Relaxed structures: P63/mmc Mg(0001) on P63/mmc PdTe(10-10)

11 cells of Mg(0001) on 4 of PdTe(10-10), with [5-4-10] along [1-210]; the film is strained by +3.3% and −2.0% in the plane and −0.3% along its normal. The learned potential PET-MAD placed the film on the substrate, for up to three pairs of terminations. DFT then relaxed up to 6 Å on each side of the interface, with the rest of the substrate held and the rest of the film rigid, and the same atoms of each slab alone.

The interface (Mg55Pd32Te32), relaxed in r2SCAN+rVV10:
119
Lattice="8.3402 0 0 0 11.4168 0 0 0 40.32" pbc="T T F"
Te 0.007 1.414 7.353
Te 4.177 1.414 7.353
Te 0.007 7.123 7.353
Te 4.177 7.123 7.353
Pd 2.09 0.009 8.558
Pd 6.26 0.009 8.558
Pd 2.092 2.82 8.552
Pd 6.263 2.82 8.552
Pd 2.09 5.717 8.558
Pd 6.26 5.717 8.558
Pd 2.092 8.528 8.552
Pd 6.263 8.528 8.552
Te 0.005 4.269 9.572
Te 4.175 4.269 9.572
Te 0.005 9.978 9.572
Te 4.175 9.978 9.572
Te 2.086 1.422 10.949
Te 6.256 1.422 10.949
Te 2.086 7.13 10.949
Te 6.256 7.13 10.949
Pd 4.169 2.861 12.08
Pd 8.339 2.861 12.08
Pd 0 5.695 12.078
Pd 4.17 5.695 12.078
Pd 4.169 8.569 12.08
Pd 8.339 8.569 12.08
Pd 0 11.403 12.078
Pd 4.17 11.403 12.078
Te 2.085 4.281 13.275
Te 6.255 4.281 13.275
Te 2.085 9.99 13.275
Te 6.255 9.99 13.275
Te 0 1.427 14.479
Te 4.17 1.427 14.479
Te 0 7.136 14.479
Te 4.17 7.136 14.479
Pd 2.113 0.027 15.739
Pd 2.059 2.849 15.708
Pd 6.303 2.855 15.675
Pd 2.093 5.688 15.686
Pd 6.218 5.677 15.666
Pd 2.068 8.592 15.68
Pd 6.281 8.587 15.676
Pd 6.208 11.401 15.662
Te 0.01 4.305 16.834
Te 4.152 9.974 16.83
Te 4.169 4.196 16.855
Te 0.009 10.079 16.866
Te 6.184 7.13 17.917
Te 6.357 1.371 17.988
Te 2.026 7.139 17.959
Te 2.16 1.504 18.204
Pd 4.414 2.877 19.214
Pd 8.195 6.253 19.281
Pd 4.162 7.995 19.315
Pd 8.263 11.32 19.302
Te 6.466 4.394 20.333
Te 2.402 9.644 20.398
Te 5.91 9.79 20.378
Pd 3.475 0.663 20.483
Pd 0.793 2.192 20.504
Te 1.569 4.735 20.537
Pd 4.069 5.273 20.812
Pd 8.31 8.878 20.822
Mg 6.279 1.372 20.936
Mg 3.222 2.647 22.058
Mg 7.854 6.57 22.104
Mg 4.605 7.636 22.074
Mg 0.918 0.246 22.15
Mg 8.282 3.328 22.684
Mg 4.152 10.894 22.672
Mg 1.642 8.645 22.927
Mg 5.446 4.669 22.964
Mg 2.543 5.671 22.982
Mg 7.01 9.491 22.981
Mg 7.519 0.434 25.012
Mg 6.047 6.755 25.036
Mg 4.529 1.486 25.09
Mg 1.516 2.465 25.177
Mg 0.629 5.593 25.233
Mg 2.203 10.804 25.178
Mg 3.045 7.61 25.29
Mg 5.215 9.777 25.335
Mg 6.805 3.487 25.368
Mg 3.756 4.488 25.399
Mg 8.332 8.693 25.466
Mg 1.015 0.69 27.832
Mg 6.322 1.728 27.832
Mg 3.289 2.766 27.832
Mg 0.257 3.804 27.832
Mg 5.564 4.841 27.832
Mg 2.531 5.879 27.832
Mg 7.838 6.917 27.832
Mg 4.806 7.955 27.832
Mg 1.773 8.993 27.832
Mg 7.08 10.031 27.832
Mg 4.048 11.069 27.832
Mg 7.544 0.386 30.418
Mg 4.512 1.424 30.418
Mg 1.479 2.462 30.418
Mg 6.786 3.5 30.418
Mg 3.753 4.537 30.418
Mg 0.721 5.575 30.418
Mg 6.028 6.613 30.418
Mg 2.995 7.651 30.418
Mg 8.303 8.689 30.418
Mg 5.27 9.727 30.418
Mg 2.237 10.765 30.418
Mg 1.015 0.691 33.024
Mg 6.322 1.729 33.024
Mg 3.289 2.767 33.024
Mg 0.257 3.804 33.024
Mg 5.564 4.842 33.024
Mg 2.531 5.88 33.024
Mg 7.838 6.918 33.024
Mg 4.806 7.956 33.024
Mg 1.773 8.994 33.024
Mg 7.08 10.032 33.024
Mg 4.048 11.07 33.024

The strained slab of P63/mmc Mg(0001) alone (Mg55), relaxed in r2SCAN+rVV10:
55
Lattice="8.3402 0 0 0 11.4168 0 0 0 24" pbc="T T F"
Mg 1.024 0.732 6.821
Mg 6.331 1.77 6.821
Mg 3.299 2.808 6.822
Mg 0.265 3.846 6.822
Mg 5.573 4.884 6.821
Mg 2.54 5.922 6.822
Mg 7.847 6.96 6.821
Mg 4.814 7.997 6.821
Mg 1.781 9.036 6.821
Mg 7.089 10.073 6.821
Mg 4.057 11.11 6.821
Mg 7.554 0.436 9.446
Mg 4.521 1.472 9.446
Mg 1.489 2.512 9.446
Mg 6.795 3.549 9.446
Mg 3.764 4.587 9.446
Mg 0.73 5.625 9.446
Mg 6.038 6.664 9.446
Mg 3.005 7.702 9.446
Mg 8.314 8.739 9.446
Mg 5.28 9.777 9.446
Mg 2.247 10.816 9.446
Mg 1.034 0.733 11.998
Mg 6.341 1.771 11.998
Mg 3.308 2.809 11.998
Mg 0.276 3.847 11.998
Mg 5.583 4.885 11.998
Mg 2.55 5.922 11.998
Mg 7.857 6.96 11.998
Mg 4.825 7.998 11.998
Mg 1.792 9.036 11.998
Mg 7.099 10.074 11.998
Mg 4.066 11.112 11.998
Mg 7.564 0.429 14.585
Mg 4.531 1.467 14.585
Mg 1.498 2.505 14.585
Mg 6.805 3.543 14.585
Mg 3.772 4.581 14.585
Mg 0.74 5.619 14.585
Mg 6.047 6.656 14.585
Mg 3.014 7.694 14.585
Mg 8.322 8.732 14.585
Mg 5.289 9.77 14.585
Mg 2.256 10.808 14.585
Mg 1.034 0.734 17.191
Mg 6.341 1.772 17.191
Mg 3.308 2.81 17.191
Mg 0.276 3.848 17.191
Mg 5.583 4.886 17.191
Mg 2.55 5.923 17.191
Mg 7.857 6.961 17.191
Mg 4.825 7.999 17.191
Mg 1.792 9.037 17.191
Mg 7.099 10.075 17.191
Mg 4.066 11.113 17.191
